Relaxed crystal structures

ErNiIr (Imma), relaxed in r2SCAN:
{"group": "Imma", "cell": {"a": 4.967, "b": 5.349, "c": 7.235}, "sites": [["Er", "4e", 0, 0.25, 0.6215], ["Ni", "4c", 0.25, 0.25, 0.25], ["Ir", "4a", 0, 0, 0]]}
